Relaxed structures from a DFT study of C on As's site at the As core of the 30° Shockley partial in GaAs (F-43m)

They can include metastable forms and reference structures, such as a clean host or a free molecule. Learned potentials proposed many of the starting structures, and made any amorphous part.

The defect in the dipole's cell (As287CGa288, charge +1), relaxed in r2SCAN:
576
Lattice="21.4436 -19.6645 0.9696 20.3312 19.6645 -0.8532 0 0 16.0337" pbc="T T T"
As 12.495 9.405 -0.362
Ga 28.722 10.236 -0.292
As 17.184 6.126 -0.187
As 24.147 6.125 -0.156
Ga 19.504 6.936 -0.157
Ga 26.454 6.942 -0.209
As 19.483 9.392 -0.17
As 26.425 9.395 -0.215
Ga 14.826 10.211 -0.238
Ga 21.8 10.206 -0.166
As 14.856 12.675 -0.21
Ga 24.116 13.48 -0.162
Ga 17.241 3.672 -0.122
Ga 24.212 3.67 -0.099
As 21.806 12.661 -0.131
Ga 17.186 13.486 -0.141
As 17.257 15.945 -0.052
As 24.133 15.93 -0.081
Ga 15.168 0.406 0.026
Ga 22.014 0.396 0.045
Ga 19.588 16.777 -0.031
As 12.932 -0.479 0.115
Ga 26.862 -2.86 0.238
Ga 12.981 -2.923 0.299
As 29.296 -6.939 0.403
Ga 10.718 -6.265 0.445
As 10.741 -3.859 0.43
As 31.644 -3.588 0.395
Ga 31.625 -6.072 0.495
As 8.392 -6.997 0.59
Ga 6.091 -2.892 0.707
As 6.183 -0.43 0.768
Ga 34 -2.81 0.858
Ga 3.95 0.439 0.928
As 41.238 -0.423 1.092
Ga 38.946 0.412 1.161
As 4.243 2.879 1.198
Ga 6.623 3.643 1.249
As 34.167 -0.367 1.285
As 9.585 -0.613 1.434
As 6.651 6.114 1.365
Ga 34.491 3.752 1.505
As 34.527 6.195 1.539
Ga 8.986 6.925 1.56
Ga 11.329 10.249 1.617
As 11.425 2.804 1.676
As 32.192 2.994 1.677
As 13.686 6.127 1.72
Ga 29.908 7.003 1.671
As 29.89 9.443 1.69
Ga 13.73 3.667 1.8
Ga 27.678 3.681 1.85
As 27.62 6.138 1.787
Ga 16.01 6.941 1.803
Ga 22.985 6.936 1.848
As 15.998 9.4 1.781
As 22.959 9.391 1.835
Ga 18.322 10.211 1.831
Ga 25.269 10.209 1.798
As 25.266 12.661 1.826
As 18.419 2.853 1.907
As 25.379 2.856 1.91
Ga 20.733 3.666 1.918
As 20.672 6.122 1.857
As 18.341 12.671 1.867
Ga 20.661 13.488 1.883
Ga 23.032 16.776 1.947
As 23.212 -0.421 2.048
As 30.044 -0.41 1.955
Ga 11.728 0.37 2.029
Ga 25.515 0.401 2.01
As 20.714 15.946 1.97
As 16.242 -0.417 2.096
Ga 18.545 0.402 2.063
As 18.737 -16.788 2.209
Ga 21.052 -15.959 2.171
As 21.04 -3.685 2.191
Ga 16.4 -2.869 2.216
Ga 23.354 -2.874 2.193
As 21.114 -13.503 2.254
Ga 16.501 -12.666 2.314
Ga 23.437 -12.689 2.261
As 16.503 -10.216 2.337
As 23.456 -10.231 2.292
Ga 18.814 -9.405 2.293
Ga 25.783 -9.421 2.335
As 18.789 -6.952 2.276
As 25.771 -6.961 2.309
Ga 21.102 -6.14 2.26
As 14.114 -3.708 2.313
As 28.053 -3.68 2.286
Ga 9.559 -2.944 2.342
Ga 30.374 -2.823 2.322
Ga 14.153 -6.156 2.354
Ga 28.096 -6.138 2.38
Ga 32.171 0.653 2.383
As 30.451 -10.261 2.486
Ga 11.87 -9.416 2.461
As 11.849 -6.971 2.477
As 32.794 -6.937 2.535
Ga 7.239 -6.181 2.606
Ga 7.545 0.383 2.638
As 7.261 -3.74 2.651
Ga 35.135 -6.153 2.753
As 35.193 -3.692 2.842
Ga 37.548 -2.891 2.929
As 2.869 -0.424 2.946
Ga 0.58 0.418 3.024
As 37.796 -0.436 3.146
Ga 35.51 0.37 3.253
As 7.817 2.795 3.255
As 35.62 2.86 3.463
Ga 10.178 3.576 3.606
As 10.167 6.065 3.595
Ga 33.377 7.001 3.561
As 12.494 9.404 3.649
Ga 31.085 3.849 3.691
As 31.05 6.264 3.68
Ga 12.491 6.927 3.699
Ga 28.735 10.233 3.714
As 14.917 2.852 3.846
As 28.841 2.862 3.843
As 17.183 6.123 3.824
Ga 26.461 6.951 3.797
As 19.487 9.394 3.838
As 26.43 9.403 3.792
Ga 14.824 10.217 3.773
Ga 21.804 10.21 3.843
As 14.847 12.683 3.802
Ga 24.133 13.491 3.846
As 21.909 2.852 3.933
Ga 17.241 3.666 3.894
Ga 24.213 3.67 3.908
As 24.154 6.125 3.85
Ga 19.504 6.936 3.854
As 21.818 12.67 3.876
Ga 17.178 13.487 3.873
As 24.191 15.951 3.92
Ga 22.046 0.399 4.041
Ga 28.913 0.38 3.98
As 17.238 15.947 3.97
Ga 19.566 16.775 3.985
As 19.748 -0.418 4.059
As 26.624 -0.422 4.058
Ga 15.018 0.404 4.073
As 22.198 -16.784 4.169
Ga 17.582 -15.961 4.228
Ga 24.532 -15.96 4.175
As 17.572 -3.688 4.218
As 24.53 -3.693 4.222
Ga 19.874 -2.871 4.187
As 12.687 -0.436 4.178
As 17.643 -13.502 4.303
As 24.595 -13.503 4.268
Ga 19.956 -12.683 4.265
Ga 26.932 -12.701 4.326
As 19.969 -10.226 4.296
Ga 22.287 -9.413 4.292
As 15.325 -6.963 4.343
As 22.268 -6.956 4.274
Ga 17.628 -6.141 4.281
Ga 24.59 -6.149 4.298
Ga 12.925 -2.881 4.295
Ga 26.85 -2.869 4.255
As 13.044 -10.227 4.434
As 26.958 -10.235 4.35
Ga 15.349 -9.409 4.354
As 29.301 -6.935 4.411
As 31.662 -3.585 4.4
Ga 29.29 -9.41 4.463
Ga 10.66 -6.109 4.469
Ga 31.632 -6.07 4.501
As 10.611 -3.626 4.465
As 8.381 -6.985 4.596
Ga 6.184 -2.893 4.703
As 6.463 -0.434 4.764
Ga 34.042 -2.847 4.852
Ga 4.13 0.408 4.913
Ga 32.257 0.649 4.868
As 41.171 -0.424 5.118
Ga 38.88 0.415 5.201
As 4.263 2.867 5.197
Ga 6.615 3.662 5.25
As 34.384 -0.432 5.282
As 6.656 6.128 5.364
Ga 34.511 3.761 5.485
As 34.533 6.203 5.549
As 32.229 2.976 5.642
Ga 8.994 6.923 5.56
Ga 11.329 10.252 5.626
As 11.384 2.785 5.721
As 13.674 6.112 5.735
Ga 29.902 7.01 5.709
As 29.887 9.447 5.71
Ga 13.718 3.646 5.819
Ga 27.668 3.684 5.829
As 27.614 6.141 5.797
Ga 16.003 6.933 5.812
As 15.995 9.394 5.787
As 22.957 9.388 5.844
Ga 18.32 10.206 5.839
Ga 25.267 10.2 5.807
As 25.257 12.65 5.841
As 30.242 -0.353 5.949
As 18.428 2.855 5.917
As 25.37 2.855 5.92
Ga 20.739 3.667 5.927
As 20.675 6.122 5.865
Ga 22.987 6.934 5.854
As 18.343 12.666 5.872
Ga 20.663 13.486 5.887
Ga 23.044 16.782 5.939
Ga 18.572 0.403 6.038
Ga 25.474 0.4 6.048
As 20.725 15.945 5.966
As 16.277 -0.419 6.053
As 23.18 -0.424 6.076
As 18.724 -16.786 6.22
Ga 21.042 -15.957 6.181
As 21.035 -3.686 6.208
Ga 16.398 -2.871 6.209
Ga 23.348 -2.876 6.207
As 21.11 -13.501 6.263
Ga 16.506 -12.663 6.322
Ga 23.433 -12.681 6.27
As 23.457 -10.224 6.3
Ga 18.814 -9.404 6.306
Ga 25.786 -9.415 6.343
As 25.78 -6.953 6.316
As 18.785 -6.95 6.292
Ga 14.154 -6.154 6.346
Ga 21.099 -6.141 6.273
As 14.106 -3.703 6.283
As 28.077 -3.661 6.29
Ga 30.403 -2.787 6.32
Ga 11.622 0.382 6.274
As 16.503 -10.213 6.354
Ga 11.872 -9.426 6.438
As 11.853 -6.984 6.426
Ga 28.109 -6.125 6.387
As 30.454 -10.263 6.492
As 32.792 -6.934 6.546
Ga 7.229 -6.206 6.627
Ga 9.527 -3.002 6.615
As 7.226 -3.768 6.705
Ga 35.131 -6.15 6.774
As 35.18 -3.688 6.879
As 2.895 -0.416 6.896
Ga 7.357 0.431 6.92
Ga 37.53 -2.878 6.952
Ga 0.603 0.419 6.984
As 9.518 -0.614 7.247
As 37.721 -0.417 7.204
Ga 35.42 0.443 7.341
As 7.764 2.848 7.286
As 35.605 2.904 7.482
Ga 10.154 3.595 7.646
As 10.155 6.077 7.609
Ga 33.368 7.012 7.572
Ga 31.087 3.734 7.678
As 31.069 6.187 7.68
Ga 12.486 6.929 7.711
As 12.494 9.405 7.657
Ga 28.721 10.231 7.727
As 28.814 2.886 7.841
As 17.188 6.131 7.832
Ga 26.453 6.939 7.81
As 19.485 9.395 7.848
As 26.424 9.391 7.802
Ga 14.827 10.212 7.781
As 14.857 12.675 7.809
Ga 28.999 0.44 7.914
As 14.938 2.849 7.857
As 21.904 2.85 7.946
Ga 17.248 3.677 7.901
Ga 24.211 3.669 7.92
As 24.146 6.122 7.862
Ga 19.508 6.938 7.863
Ga 21.801 10.207 7.852
As 21.806 12.663 7.887
Ga 17.188 13.487 7.878
Ga 24.116 13.48 7.858
As 24.144 15.934 7.934
As 26.696 -0.41 8.033
As 17.26 15.946 7.967
Ga 19.593 16.778 7.99
As 19.7 -0.415 8.086
Ga 15.2 0.407 8.075
Ga 22.008 0.395 8.064
As 22.203 -16.785 8.169
Ga 17.585 -15.958 8.245
Ga 24.534 -15.961 8.175
As 17.547 -3.68 8.232
As 24.542 -3.688 8.227
Ga 19.855 -2.868 8.197
As 12.955 -0.452 8.175
As 17.645 -13.5 8.314
As 24.597 -13.505 8.269
Ga 19.958 -12.684 8.277
Ga 26.934 -12.704 8.334
As 19.974 -10.226 8.304
Ga 22.292 -9.413 8.303
As 22.275 -6.956 8.282
Ga 17.612 -6.135 8.293
Ga 24.598 -6.146 8.305
Ga 12.982 -2.913 8.309
Ga 26.862 -2.86 8.255
As 26.958 -10.237 8.359
Ga 15.334 -9.402 8.364
As 15.302 -6.949 8.358
As 29.297 -6.941 8.42
As 31.645 -3.588 8.412
As 13.02 -10.199 8.452
Ga 29.29 -9.417 8.471
Ga 10.73 -6.291 8.487
Ga 31.625 -6.072 8.513
As 10.751 -3.886 8.495
As 8.392 -7.002 8.607
Ga 6.11 -2.9 8.729
Ga 34 -2.811 8.875
As 6.153 -0.428 8.858
Ga 3.918 0.437 8.976
As 41.251 -0.423 9.117
Ga 38.955 0.41 9.181
As 4.228 2.88 9.217
As 34.169 -0.367 9.301
Ga 6.59 3.679 9.284
As 6.642 6.137 9.388
Ga 34.492 3.752 9.52
As 34.528 6.196 9.555
Ga 8.988 6.918 9.582
Ga 11.328 10.247 9.637
As 11.416 2.794 9.719
As 32.193 2.994 9.694
As 13.681 6.124 9.74
Ga 29.908 7.007 9.69
As 29.889 9.447 9.712
As 9.583 -0.623 9.768
Ga 13.724 3.664 9.821
As 27.621 6.139 9.806
Ga 16.007 6.939 9.821
As 15.997 9.399 9.799
Ga 18.321 10.211 9.849
Ga 25.268 10.206 9.816
As 25.264 12.657 9.845
As 18.417 2.853 9.931
As 25.379 2.856 9.927
Ga 20.731 3.666 9.939
Ga 27.678 3.682 9.868
As 20.671 6.121 9.876
Ga 22.984 6.935 9.867
As 22.958 9.39 9.853
As 18.342 12.671 9.886
Ga 20.663 13.488 9.902
As 30.044 -0.41 9.97
Ga 25.515 0.402 10.026
As 20.723 15.947 9.989
Ga 23.044 16.778 9.97
As 23.212 -0.421 10.064
Ga 11.764 0.377 10.138
Ga 18.542 0.402 10.096
As 18.741 -16.789 10.227
Ga 21.055 -15.961 10.191
As 21.039 -3.685 10.208
Ga 16.39 -2.864 10.239
Ga 23.354 -2.875 10.21
As 16.235 -0.412 10.154
As 21.116 -13.505 10.272
Ga 16.501 -12.666 10.33
Ga 23.44 -12.691 10.282
As 23.457 -10.233 10.31
Ga 18.814 -9.405 10.309
As 18.788 -6.951 10.292
As 25.772 -6.965 10.327
Ga 21.102 -6.14 10.276
As 14.097 -3.69 10.339
As 28.053 -3.681 10.302
Ga 30.374 -2.824 10.339
As 16.503 -10.215 10.354
Ga 25.785 -9.426 10.356
Ga 14.143 -6.142 10.376
Ga 28.097 -6.139 10.397
Ga 9.572 -2.999 10.447
Ga 32.172 0.653 10.398
As 30.452 -10.266 10.505
Ga 11.868 -9.407 10.494
As 11.842 -6.96 10.535
As 32.794 -6.939 10.553
Ga 7.236 -6.192 10.626
As 7.26 -3.754 10.679
Ga 35.134 -6.155 10.771
Ga 7.505 0.394 10.759
As 35.193 -3.693 10.859
Ga 37.548 -2.892 10.946
As 2.881 -0.424 11.007
Ga 0.588 0.416 11.06
As 37.797 -0.436 11.163
Ga 35.511 0.369 11.268
As 7.795 2.812 11.272
As 35.621 2.859 11.478
As 10.16 6.051 11.619
Ga 33.379 6.998 11.578
Ga 10.165 3.554 11.662
Ga 31.086 3.85 11.707
As 31.05 6.264 11.697
Ga 12.482 6.915 11.722
As 12.491 9.395 11.667
Ga 28.737 10.245 11.736
As 17.177 6.117 11.842
Ga 26.462 6.956 11.815
As 26.433 9.409 11.81
Ga 14.82 10.211 11.792
As 14.845 12.678 11.82
As 14.899 2.841 11.869
As 28.841 2.862 11.859
Ga 17.226 3.659 11.915
Ga 24.215 3.672 11.926
As 24.156 6.128 11.868
Ga 19.499 6.933 11.873
As 19.485 9.392 11.856
Ga 21.804 10.211 11.862
As 21.822 12.67 11.895
Ga 17.176 13.484 11.891
Ga 24.138 13.494 11.868
As 24.204 15.952 11.941
Ga 28.914 0.38 11.995
As 21.911 2.853 11.95
As 17.238 15.944 11.986
Ga 19.566 16.772 12.001
As 19.756 -0.419 12.08
As 26.626 -0.423 12.074
Ga 14.965 0.393 12.134
Ga 22.052 0.4 12.059
As 22.201 -16.785 12.192
Ga 17.584 -15.962 12.244
Ga 24.535 -15.963 12.206
As 17.57 -3.689 12.235
As 24.531 -3.694 12.238
Ga 19.872 -2.872 12.203
As 17.645 -13.503 12.319
As 24.596 -13.506 12.291
Ga 19.957 -12.684 12.282
As 19.97 -10.226 12.311
Ga 22.289 -9.414 12.309
As 22.268 -6.957 12.29
Ga 24.591 -6.15 12.314
Ga 17.628 -6.141 12.298
Ga 26.85 -2.869 12.271
Ga 12.897 -2.846 12.318
As 12.617 -0.409 12.326
Ga 26.934 -12.707 12.364
As 26.959 -10.239 12.375
Ga 15.349 -9.405 12.37
As 15.324 -6.958 12.358
As 29.301 -6.936 12.427
As 31.661 -3.585 12.416
As 13.048 -10.231 12.454
Ga 29.289 -9.412 12.48
Ga 10.649 -6.053 12.531
Ga 31.631 -6.07 12.518
As 8.384 -6.971 12.621
As 10.583 -3.562 12.6
Ga 6.2 -2.892 12.739
Ga 34.041 -2.847 12.868
As 6.525 -0.448 12.871
Ga 32.256 0.649 12.883
Ga 4.181 0.402 12.977
As 41.163 -0.426 13.139
Ga 38.874 0.416 13.219
As 4.276 2.863 13.224
As 34.383 -0.433 13.297
Ga 6.639 3.624 13.31
As 6.663 6.102 13.397
Ga 34.512 3.757 13.5
As 34.536 6.198 13.564
Ga 8.992 6.924 13.579
Ga 11.328 10.251 13.642
As 32.23 2.975 13.657
Ga 29.903 7.012 13.726
As 29.888 9.449 13.728
As 11.317 2.667 13.763
Ga 13.653 3.58 13.838
Ga 27.67 3.686 13.846
As 13.649 6.067 13.752
As 27.615 6.142 13.814
Ga 15.98 6.908 13.828
As 15.985 9.376 13.804
Ga 25.277 10.222 13.825
As 18.428 2.855 13.932
As 25.373 2.856 13.936
Ga 20.739 3.67 13.942
As 20.678 6.125 13.881
Ga 22.991 6.942 13.87
As 22.966 9.398 13.861
Ga 18.312 10.196 13.855
As 18.339 12.658 13.888
As 25.283 12.678 13.86
Ga 20.66 13.482 13.903
As 30.243 -0.353 13.966
As 20.722 15.941 13.982
Ga 23.042 16.776 13.955
As 16.285 -0.425 14.069
As 23.187 -0.424 14.092
Ga 18.575 0.403 14.054
Ga 25.479 0.4 14.065
As 18.724 -16.786 14.238
Ga 21.042 -15.957 14.201
As 21.037 -3.687 14.223
Ga 16.392 -2.877 14.226
Ga 23.35 -2.876 14.222
As 21.109 -13.501 14.281
Ga 16.507 -12.663 14.336
Ga 23.432 -12.682 14.291
As 23.457 -10.224 14.318
Ga 18.815 -9.404 14.321
As 18.787 -6.951 14.306
As 25.78 -6.953 14.334
Ga 21.1 -6.142 14.289
As 14.101 -3.7 14.295
As 28.077 -3.661 14.307
Ga 30.403 -2.788 14.337
As 16.505 -10.214 14.367
Ga 25.786 -9.415 14.364
As 11.859 -6.986 14.444
Ga 14.156 -6.147 14.362
Ga 28.108 -6.125 14.404
As 30.452 -10.263 14.508
Ga 11.873 -9.427 14.454
Ga 11.22 0.209 14.497
As 32.79 -6.935 14.563
Ga 7.258 -6.148 14.65
As 7.282 -3.703 14.744
Ga 35.129 -6.151 14.79
Ga 9.506 -2.624 14.766
As 35.178 -3.689 14.895
As 2.886 -0.422 14.914
Ga 37.527 -2.879 14.967
Ga 7.744 0.244 14.991
Ga 0.598 0.421 15
As 37.713 -0.417 15.219
As 7.816 2.755 15.316
C 9.515 -0.651 15.355
Ga 35.414 0.443 15.357
As 35.603 2.903 15.5
Ga 10.141 3.621 15.645
As 10.16 6.093 15.626
Ga 33.371 7.005 15.585
Ga 31.088 3.731 15.694
As 31.07 6.184 15.695
Ga 12.488 6.93 15.723
Ga 29 0.439 15.931
As 14.928 2.844 15.867
As 28.814 2.885 15.857
As 21.906 2.851 15.961
As 19.71 -0.417 16.097
As 26.698 -0.41 16.051
As 22.205 -16.784 16.187
Ga 24.541 -15.964 16.195
As 17.554 -3.685 16.244
As 24.542 -3.686 16.244
Ga 19.859 -2.87 16.212
Ga 17.583 -15.957 16.261
As 17.643 -13.5 16.331
As 24.598 -13.506 16.287
Ga 19.956 -12.683 16.293
As 19.973 -10.226 16.321
Ga 22.291 -9.412 16.319
As 22.275 -6.955 16.298
Ga 17.616 -6.139 16.309
Ga 24.597 -6.144 16.321
Ga 26.938 -12.71 16.354
As 26.958 -10.241 16.378
Ga 15.337 -9.406 16.378
As 15.309 -6.955 16.368
As 13.025 -10.209 16.462
Ga 29.288 -9.415 16.486
